Relaxed structures from a DFT study of these cases:
- (ethylcyclopentadienyl)(pyrrolyl)ruthenium adsorbed on bare W(110)
- the reaction Ru(EtCp)(NC4H4) → Ru(EtCp)* + NC4H4* (Ru(EtCp)(NC4H4) = (ethylcyclopentadienyl)(pyrrolyl)ruthenium) on bare W(110)
- the reaction Ru(EtCp)(NC4H4) → C11H12NRu* + H* (by C-H scission; Ru(EtCp)(NC4H4) = (ethylcyclopentadienyl)(pyrrolyl)ruthenium) on bare W(110)

They can include metastable forms and reference structures, such as a clean host or a free molecule. Learned potentials proposed many of the starting structures, and made any amorphous part.

A slab (C11H13NRuW64), relaxed in r2SCAN+rVV10 with the first 32 atoms held:
90
Lattice="10.9511 0 0 -3.6504 10.3248 0 0 0 30" pbc="T T F"
W 0.913 1.291 6
W 3.65 1.291 6
W 6.388 1.291 6
W 9.126 1.291 6
W 0 3.872 6
W 2.738 3.872 6
W 5.476 3.872 6
W 8.213 3.872 6
W -0.913 6.453 6
W 1.825 6.453 6
W 4.563 6.453 6
W 7.301 6.453 6
W -1.825 9.034 6
W 0.913 9.034 6
W 3.65 9.034 6
W 6.388 9.034 6
W 0 0 8.235
W 2.738 0 8.235
W 5.476 0 8.235
W 8.213 0 8.235
W -0.913 2.581 8.235
W 1.825 2.581 8.235
W 4.563 2.581 8.235
W 7.301 2.581 8.235
W -1.825 5.162 8.235
W 0.913 5.162 8.235
W 3.65 5.162 8.235
W 6.388 5.162 8.235
W -2.738 7.744 8.235
W 0 7.744 8.235
W 2.738 7.744 8.235
W 5.476 7.744 8.235
W 0.913 1.29 10.48
W 3.649 1.29 10.478
W 6.389 1.291 10.474
W 9.126 1.292 10.472
W -0.001 3.871 10.475
W 2.735 3.873 10.476
W 5.478 3.87 10.474
W 8.197 3.882 10.486
W 4.578 6.442 10.485
W -0.911 6.451 10.476
W 1.825 6.455 10.475
W 7.303 6.452 10.474
W -1.824 9.035 10.48
W 0.914 9.035 10.482
W 3.651 9.033 10.472
W 6.388 9.035 10.475
W 0.001 0.009 12.647
W -0.909 2.587 12.632
W 1.82 2.577 12.647
W 4.548 2.563 12.62
W 7.291 2.577 12.637
W -1.817 5.177 12.631
W 0.909 5.163 12.645
W 3.628 5.153 12.62
W 0.006 7.744 12.65
W 2.74 7.741 12.644
W -2.726 7.761 12.624
W 5.479 7.764 12.622
W 1.824 10.318 12.641
W 4.563 10.321 12.628
W 2.737 -0.001 12.653
W 6.395 5.163 12.78
N 6.153 5.371 14.964
H 8.013 1.84 15.12
H 4.29 4.328 15.277
H 7.847 6.607 15.442
H 5.322 1.184 15.644
C 5.073 4.923 15.731
C 6.956 6.13 15.82
C 7.881 2.237 16.123
H 3.235 9.633 16.179
H 9.712 3.496 16.375
Ru 6.865 4.115 16.625
H 1.573 9.222 16.596
C 5.65 1.021 16.678
C 8.793 3.108 16.789
C 2.406 9.881 16.847
C 6.778 1.951 16.983
C 5.162 5.444 17.043
C 6.361 6.208 17.101
H 4.796 1.258 17.319
H 4.446 5.289 17.834
H 6.75 6.754 17.945
H 2.721 9.673 17.873
C 8.26 3.367 18.089
C 7.021 2.658 18.206
H 8.706 3.994 18.846
H 6.37 2.658 19.069

A slab (C11H13NRuW64), relaxed in r2SCAN+rVV10 with the first 32 atoms held:
90
Lattice="10.9511 0 0 -3.6504 10.3248 0 0 0 30" pbc="T T F"
W 0.913 1.291 6
W 3.65 1.291 6
W 6.388 1.291 6
W 9.126 1.291 6
W 0 3.872 6
W 2.738 3.872 6
W 5.476 3.872 6
W 8.213 3.872 6
W -0.913 6.453 6
W 1.825 6.453 6
W 4.563 6.453 6
W 7.301 6.453 6
W -1.825 9.034 6
W 0.913 9.034 6
W 3.65 9.034 6
W 6.388 9.034 6
W 0 0 8.235
W 2.738 0 8.235
W 5.476 0 8.235
W 8.213 0 8.235
W -0.913 2.581 8.235
W 1.825 2.581 8.235
W 4.563 2.581 8.235
W 7.301 2.581 8.235
W -1.825 5.162 8.235
W 0.913 5.162 8.235
W 3.65 5.162 8.235
W 6.388 5.162 8.235
W -2.738 7.744 8.235
W 0 7.744 8.235
W 2.738 7.744 8.235
W 5.476 7.744 8.235
W 2.747 3.895 10.447
W 0.925 1.281 10.496
W 3.656 1.326 10.459
W 6.394 1.291 10.47
W 9.144 1.268 10.484
W 0.005 3.866 10.48
W 5.477 3.873 10.479
W 8.218 3.852 10.455
W 7.297 6.426 10.462
W -0.929 6.465 10.486
W 1.813 6.469 10.473
W 4.558 6.456 10.47
W -1.838 9.03 10.519
W 0.904 9.047 10.482
W 3.646 9.037 10.48
W 6.388 9.006 10.466
W 5.508 0.02 12.642
W 4.574 2.586 12.625
W 7.304 2.572 12.633
W 9.986 2.609 12.605
W 6.357 5.148 12.616
W 0.935 5.18 12.584
W 3.644 5.171 12.627
W 5.458 7.727 12.618
W 2.71 7.754 12.636
W 4.567 10.311 12.64
W 2.811 0.039 12.664
W 1.862 2.577 12.732
W 9.12 5.176 12.683
W 8.147 7.673 12.741
W -0.01 7.765 12.745
W 7.298 10.323 12.774
H 0.685 2.868 14.38
Ru -1.873 9.201 14.565
N 0.496 0.716 14.723
H -1.461 5.221 14.665
C -1.92 6.287 14.669
C 1.284 1.925 14.778
H 0.2 7.104 14.811
C -0.884 7.328 15.009
H 7.144 5.805 15.792
C 8.05 6.395 15.755
C 0.53 0.143 15.987
C 1.707 2.081 16.136
C -1.257 7.935 16.267
H 7.083 9.73 16.254
H 2.295 2.914 16.492
C -2.494 7.303 16.696
C 1.26 1.005 16.861
H -0.58 8.457 16.933
H 5.728 7.546 17.254
H 1.43 0.816 17.911
H 6.28 6.052 18.006
C 7.77 7.632 17.981
C 6.331 7.14 18.069
H 7.81 8.715 18.14
H 8.36 7.207 18.803
H 5.876 7.442 19.013

A slab (C11H13NRuW64), relaxed in r2SCAN+rVV10 with the first 32 atoms held:
90
Lattice="10.9511 0 0 -3.6504 10.3248 0 0 0 30" pbc="T T F"
W 0.913 1.291 6
W 3.65 1.291 6
W 6.388 1.291 6
W 9.126 1.291 6
W 0 3.872 6
W 2.738 3.872 6
W 5.476 3.872 6
W 8.213 3.872 6
W -0.913 6.453 6
W 1.825 6.453 6
W 4.563 6.453 6
W 7.301 6.453 6
W -1.825 9.034 6
W 0.913 9.034 6
W 3.65 9.034 6
W 6.388 9.034 6
W 0 0 8.235
W 2.738 0 8.235
W 5.476 0 8.235
W 8.213 0 8.235
W -0.913 2.581 8.235
W 1.825 2.581 8.235
W 4.563 2.581 8.235
W 7.301 2.581 8.235
W -1.825 5.162 8.235
W 0.913 5.162 8.235
W 3.65 5.162 8.235
W 6.388 5.162 8.235
W -2.738 7.744 8.235
W 0 7.744 8.235
W 2.738 7.744 8.235
W 5.476 7.744 8.235
W 2.745 3.88 10.449
W 0.912 1.298 10.482
W 3.645 1.293 10.475
W 6.387 1.293 10.466
W 9.121 1.288 10.486
W 0.003 3.87 10.495
W 5.484 3.863 10.475
W 8.209 3.878 10.518
W 4.573 6.45 10.478
W 7.311 6.45 10.473
W -0.91 6.455 10.462
W 1.822 6.453 10.483
W -1.829 9.037 10.477
W 0.915 9.033 10.478
W 3.643 9.033 10.476
W 6.384 9.027 10.451
W 5.473 0.008 12.645
W 4.568 2.567 12.602
W 0.92 5.181 12.639
W 3.632 5.152 12.629
W -0.005 7.747 12.635
W -2.719 7.76 12.605
W 2.714 7.758 12.645
W 5.496 7.772 12.639
W -0.876 10.305 12.629
W 4.527 10.301 12.612
W 7.32 2.541 12.73
W 9.992 2.505 12.699
W 1.868 2.586 12.713
W -1.757 5.178 12.725
W 6.364 5.173 12.744
W 7.294 10.321 12.665
H 4.989 6.149 13.68
C -0.006 1.476 14.495
H 0.331 0.398 14.675
N 1.119 2.382 14.663
C 6.925 4.842 14.787
Ru 8.816 3.746 14.864
H 8.176 6.653 15.241
C 9.903 1.925 15.447
H 6.05 2.847 15.399
C 7.849 5.666 15.537
C 6.735 3.657 15.615
C 0.846 3.22 15.658
H 9.201 1.2 15.842
H 1.532 4.025 15.892
C -0.443 2.998 16.198
H -0.119 5.976 16.538
C 8.224 5.019 16.742
H -1.161 7.374 16.739
C 7.53 3.771 16.782
H -0.732 3.321 17.185
C -0.745 6.508 17.257
H 7.621 3.03 17.564
C -1.845 5.6 17.799
H -0.114 6.878 18.066
H -1.416 4.797 18.407
H 8.465 6.168 18.485

A slab (C11H13NRuW64), relaxed in r2SCAN+rVV10 with the first 32 atoms held:
90
Lattice="10.9511 0 0 -3.6504 10.3248 0 0 0 30" pbc="T T F"
W 0.913 1.291 6
W 3.65 1.291 6
W 6.388 1.291 6
W 9.126 1.291 6
W 0 3.872 6
W 2.738 3.872 6
W 5.476 3.872 6
W 8.213 3.872 6
W -0.913 6.453 6
W 1.825 6.453 6
W 4.563 6.453 6
W 7.301 6.453 6
W -1.825 9.034 6
W 0.913 9.034 6
W 3.65 9.034 6
W 6.388 9.034 6
W 0 0 8.235
W 2.738 0 8.235
W 5.476 0 8.235
W 8.213 0 8.235
W -0.913 2.581 8.235
W 1.825 2.581 8.235
W 4.563 2.581 8.235
W 7.301 2.581 8.235
W -1.825 5.162 8.235
W 0.913 5.162 8.235
W 3.65 5.162 8.235
W 6.388 5.162 8.235
W -2.738 7.744 8.235
W 0 7.744 8.235
W 2.738 7.744 8.235
W 5.476 7.744 8.235
W 0.911 1.29 10.477
W 3.652 1.29 10.475
W 6.388 1.292 10.472
W 9.126 1.29 10.48
W -0.003 3.873 10.476
W 2.74 3.87 10.474
W 5.459 3.882 10.486
W 8.212 3.872 10.475
W 1.84 6.442 10.486
W -0.912 6.454 10.474
W 4.565 6.451 10.474
W 7.303 6.451 10.476
W -1.823 9.034 10.482
W 0.913 9.033 10.473
W 3.649 9.035 10.476
W 6.389 9.035 10.479
W 5.475 0.001 12.633
W 8.214 0.009 12.648
W 1.811 2.564 12.619
W 4.552 2.576 12.633
W 7.301 2.585 12.633
W 10.033 2.576 12.647
W 0.891 5.153 12.621
W 6.395 5.176 12.632
W 9.123 5.162 12.644
W -2.732 7.743 12.648
W 0.003 7.74 12.644
W 2.741 7.766 12.622
W 5.488 7.762 12.622
W -0.911 10.317 12.643
W 10.95 0 12.651
W 3.66 5.162 12.783
N 3.419 5.391 14.967
H 1.664 4.191 15.309
H 4.929 1.659 15.377
H 4.996 6.783 15.414
H 6.924 3.436 15.698
H 3.026 0.289 15.847
C 2.396 4.852 15.753
C 4.156 6.231 15.805
H 2.026 1.733 15.956
C 5.114 2.243 16.272
C 6.18 3.181 16.441
C 2.396 0.875 16.522
Ru 4.277 4.235 16.64
H 1.541 0.254 16.791
C 2.449 5.394 17.057
C 3.571 6.268 17.093
C 4.336 2.205 17.468
C 6.071 3.733 17.749
C 3.166 1.32 17.758
H 1.758 5.181 17.857
H 3.915 6.86 17.925
H 6.719 4.482 18.178
H 3.538 0.437 18.292
C 4.927 3.144 18.377
H 2.5 1.837 18.456
H 4.567 3.36 19.372

A slab (C11H13NRuW64), relaxed in r2SCAN+rVV10 with the first 32 atoms held:
90
Lattice="10.9511 0 0 -3.6504 10.3248 0 0 0 30" pbc="T T F"
W 0.913 1.291 6
W 3.65 1.291 6
W 6.388 1.291 6
W 9.126 1.291 6
W 0 3.872 6
W 2.738 3.872 6
W 5.476 3.872 6
W 8.213 3.872 6
W -0.913 6.453 6
W 1.825 6.453 6
W 4.563 6.453 6
W 7.301 6.453 6
W -1.825 9.034 6
W 0.913 9.034 6
W 3.65 9.034 6
W 6.388 9.034 6
W 0 0 8.235
W 2.738 0 8.235
W 5.476 0 8.235
W 8.213 0 8.235
W -0.913 2.581 8.235
W 1.825 2.581 8.235
W 4.563 2.581 8.235
W 7.301 2.581 8.235
W -1.825 5.162 8.235
W 0.913 5.162 8.235
W 3.65 5.162 8.235
W 6.388 5.162 8.235
W -2.738 7.744 8.235
W 0 7.744 8.235
W 2.738 7.744 8.235
W 5.476 7.744 8.235
W 0.911 1.285 10.483
W 3.653 1.288 10.475
W 6.386 1.291 10.468
W 9.127 1.296 10.477
W -0.001 3.872 10.479
W 2.734 3.856 10.462
W 5.465 3.879 10.481
W 8.211 3.873 10.474
W 1.833 6.44 10.484
W -0.913 6.455 10.472
W 4.556 6.452 10.488
W 7.294 6.46 10.483
W -1.821 9.031 10.479
W 0.917 9.029 10.478
W 3.66 9.035 10.471
W 6.398 9.036 10.474
W 5.481 0.004 12.649
W 8.216 0.037 12.613
W -0.909 2.581 12.645
W 1.823 2.571 12.633
W 4.563 2.566 12.633
W 7.299 2.581 12.646
W 6.428 5.141 12.626
W -1.824 5.163 12.643
W 0.896 5.155 12.624
W -2.718 7.744 12.645
W 2.726 7.789 12.648
W -3.644 10.323 12.637
W -0.905 10.323 12.646
W 3.643 5.114 12.729
W -0.003 7.745 12.652
W 5.49 7.746 12.696
C 3.957 7.125 14.456
H 2.901 7.66 14.599
N 3.894 5.723 14.802
C 5.093 7.683 15.23
H 5.302 8.732 15.372
C 4.992 5.421 15.62
H 1.297 4.703 15.674
H -0.463 4.657 15.797
H 5.214 4.392 15.857
C 5.734 6.59 15.903
H 0.299 6.992 16.05
C 0.453 4.865 16.353
H 6.648 6.644 16.473
Ru 3.71 6.735 16.728
C 0.451 6.292 16.88
H 0.528 4.13 17.158
H 1.796 8.873 17.257
H -0.4 6.437 17.557
C 1.697 6.675 17.611
C 2.221 7.995 17.723
C 2.587 5.8 18.322
H 2.475 4.731 18.421
C 3.432 7.947 18.485
H 4.059 8.788 18.738
C 3.651 6.585 18.865
H 4.477 6.215 19.454

A slab (C11H13NRuW64), relaxed in r2SCAN+rVV10 with the first 32 atoms held:
90
Lattice="10.9511 0 0 -3.6504 10.3248 0 0 0 30" pbc="T T F"
W 0.913 1.291 6
W 3.65 1.291 6
W 6.388 1.291 6
W 9.126 1.291 6
W 0 3.872 6
W 2.738 3.872 6
W 5.476 3.872 6
W 8.213 3.872 6
W -0.913 6.453 6
W 1.825 6.453 6
W 4.563 6.453 6
W 7.301 6.453 6
W -1.825 9.034 6
W 0.913 9.034 6
W 3.65 9.034 6
W 6.388 9.034 6
W 0 0 8.235
W 2.738 0 8.235
W 5.476 0 8.235
W 8.213 0 8.235
W -0.913 2.581 8.235
W 1.825 2.581 8.235
W 4.563 2.581 8.235
W 7.301 2.581 8.235
W -1.825 5.162 8.235
W 0.913 5.162 8.235
W 3.65 5.162 8.235
W 6.388 5.162 8.235
W -2.738 7.744 8.235
W 0 7.744 8.235
W 2.738 7.744 8.235
W 5.476 7.744 8.235
W 0.9 1.304 10.482
W 3.64 1.295 10.477
W 6.378 1.289 10.461
W 9.11 1.292 10.483
W -0.005 3.88 10.491
W 2.75 3.876 10.467
W 5.485 3.856 10.475
W 8.207 3.874 10.519
W 4.576 6.446 10.484
W 7.319 6.449 10.472
W -0.916 6.464 10.454
W 1.825 6.46 10.478
W -1.83 9.043 10.471
W 0.912 9.039 10.478
W 3.645 9.033 10.481
W 6.386 9.023 10.461
W 2.737 0.002 12.635
W 5.463 0.005 12.644
W 10.938 0.012 12.645
W 4.556 2.551 12.62
W 0.901 5.247 12.584
W 3.649 5.164 12.643
W 2.737 7.738 12.65
W 5.485 7.734 12.625
W -2.726 7.764 12.603
W -0.009 7.768 12.639
W 4.504 10.301 12.603
W 7.28 2.529 12.723
W 1.808 2.569 12.725
W 10.021 2.587 12.724
W -1.778 5.213 12.731
W 6.376 5.173 12.752
H 3.296 3.48 13.74
N 0.48 2.544 14.402
C -0.374 1.376 14.501
H 0.219 0.426 14.704
C 6.711 4.932 14.837
Ru 8.583 3.716 14.977
C -0.009 3.489 15.342
H 8.06 6.665 15.309
H 5.742 2.975 15.407
C 9.545 1.72 15.515
H 0.582 4.376 15.527
C 6.454 3.752 15.646
C 7.676 5.698 15.601
H 8.893 0.962 15.928
C -0.912 2.857 16.232
H -0.446 6.211 16.588
C 7.251 3.809 16.815
C 8.003 5.027 16.803
H -1.554 7.492 17.048
H -1.073 3.11 17.268
C -1.054 6.592 17.41
H 7.292 3.058 17.593
C 8.891 5.55 17.886
H -0.389 6.887 18.223
H -1.548 4.722 18.386
H 8.243 5.989 18.656

A slab (C11H13NRuW64), relaxed in r2SCAN+rVV10 with the first 32 atoms held:
90
Lattice="10.9511 0 0 -3.6504 10.3248 0 0 0 30" pbc="T T F"
W 0.913 1.291 6
W 3.65 1.291 6
W 6.388 1.291 6
W 9.126 1.291 6
W 0 3.872 6
W 2.738 3.872 6
W 5.476 3.872 6
W 8.213 3.872 6
W -0.913 6.453 6
W 1.825 6.453 6
W 4.563 6.453 6
W 7.301 6.453 6
W -1.825 9.034 6
W 0.913 9.034 6
W 3.65 9.034 6
W 6.388 9.034 6
W 0 0 8.235
W 2.738 0 8.235
W 5.476 0 8.235
W 8.213 0 8.235
W -0.913 2.581 8.235
W 1.825 2.581 8.235
W 4.563 2.581 8.235
W 7.301 2.581 8.235
W -1.825 5.162 8.235
W 0.913 5.162 8.235
W 3.65 5.162 8.235
W 6.388 5.162 8.235
W -2.738 7.744 8.235
W 0 7.744 8.235
W 2.738 7.744 8.235
W 5.476 7.744 8.235
W 2.748 3.898 10.438
W 6.374 9.008 10.446
W 0.887 1.281 10.475
W 3.634 1.294 10.484
W 6.376 1.283 10.456
W 9.11 1.286 10.477
W 0.003 3.872 10.514
W 5.496 3.862 10.478
W 8.236 3.856 10.51
W 7.313 6.443 10.481
W -0.898 6.463 10.464
W 1.818 6.465 10.478
W 4.565 6.456 10.47
W -1.828 9.035 10.487
W 0.899 9.042 10.484
W 3.643 9.03 10.477
W 5.445 0.017 12.632
W 4.564 2.596 12.63
W 1.894 2.681 12.644
W 3.684 5.198 12.58
W 5.484 7.73 12.623
W -2.744 7.761 12.622
W -0.006 7.755 12.64
W 2.729 7.752 12.646
W 4.528 10.303 12.616
W 7.229 10.27 12.612
W 2.751 0.023 12.722
W 7.297 2.544 12.713
W -1.799 5.207 12.704
W 0.921 5.206 12.666
W 6.391 5.172 12.698
W 10.019 2.528 12.903
N 1.792 1.161 14.284
C 0.324 1.148 14.491
Ru 8.014 4.054 14.538
C 2.293 2.439 14.718
C 1.121 3.328 14.757
C -0.1 2.49 14.933
H -0.035 0.305 15.098
H 1.186 4.308 15.231
H 3.192 2.501 15.325
H 5.533 5.284 15.594
H -0.308 6.211 15.694
H -0.696 2.573 15.83
C 6.452 4.845 15.957
H 7.802 6.616 16.111
H 5.934 2.678 16.216
C 6.651 3.479 16.319
C 7.653 5.557 16.262
C 7.979 3.354 16.794
C 8.603 4.641 16.784
C -0.385 6.254 16.785
H -0.989 7.13 17.032
H 8.438 2.436 17.132
H -0.321 4.132 17.187
H 0.613 6.416 17.194
C -1 4.976 17.34
H -1.102 5.068 18.429

A slab (C11H13NRuW64), relaxed in r2SCAN+rVV10 with the first 32 atoms held:
90
Lattice="10.9511 0 0 -3.6504 10.3248 0 0 0 30" pbc="T T F"
W 0.913 1.291 6
W 3.65 1.291 6
W 6.388 1.291 6
W 9.126 1.291 6
W 0 3.872 6
W 2.738 3.872 6
W 5.475 3.872 6
W 8.213 3.872 6
W -0.913 6.453 6
W 1.825 6.453 6
W 4.563 6.453 6
W 7.301 6.453 6
W -1.825 9.034 6
W 0.913 9.034 6
W 3.65 9.034 6
W 6.388 9.034 6
W 0 0 8.235
W 2.738 0 8.235
W 5.476 0 8.235
W 8.213 0 8.235
W -0.913 2.581 8.235
W 1.825 2.581 8.235
W 4.563 2.581 8.235
W 7.301 2.581 8.235
W -1.825 5.162 8.235
W 0.913 5.162 8.235
W 3.65 5.162 8.235
W 6.388 5.162 8.235
W -2.738 7.744 8.235
W 0 7.744 8.235
W 2.738 7.744 8.235
W 5.475 7.744 8.235
W 0.898 1.273 10.452
W 3.641 1.276 10.474
W 6.38 1.296 10.496
W 9.11 1.297 10.487
W 0.014 3.867 10.491
W 2.75 3.864 10.479
W 5.487 3.886 10.474
W 8.228 3.883 10.455
W -0.9 6.445 10.493
W 1.835 6.441 10.491
W 4.573 6.471 10.452
W 7.31 6.454 10.487
W -1.823 9.027 10.487
W 0.907 9.017 10.454
W 3.64 9.046 10.485
W 6.377 9.042 10.483
W 10.931 0.015 12.615
W -0.91 2.6 12.627
W -1.798 5.157 12.648
W 6.419 5.187 12.631
W 0.007 7.72 12.642
W 2.725 7.737 12.629
W 5.457 7.755 12.613
W -0.924 10.292 12.634
W 8.181 0.017 12.704
W 1.819 2.558 12.67
W 4.597 2.559 12.693
W 7.338 2.641 12.693
W 0.923 5.155 12.705
W 3.667 5.17 12.671
W 8.207 7.748 12.653
W 1.779 10.269 12.683
Ru 6.121 1.466 14.669
C 3.029 2.23 14.724
C 4.365 4.117 14.719
N 4.398 2.677 14.752
C 2.129 3.366 14.815
C 2.993 4.59 14.81
H 4.93 9.99 15.043
H 2.766 8.205 15.107
H 2.843 1.273 15.199
H 5.206 4.609 15.196
C 7.799 0.268 15.52
H 1.26 3.318 15.458
H 2.755 5.422 15.463
H 8.784 2.279 15.717
H 0.427 8.921 15.769
C 7.962 1.627 15.97
C 2.537 8.617 16.108
C 2.958 10.048 16.133
H 0.835 7.309 16.347
C 1.08 8.368 16.451
C 6.852 1.941 16.777
H 3.192 8.062 16.793
C 6.015 0.776 16.864
H 6.65 2.899 17.231
H 5.081 0.716 17.403
H 0.85 8.668 17.476
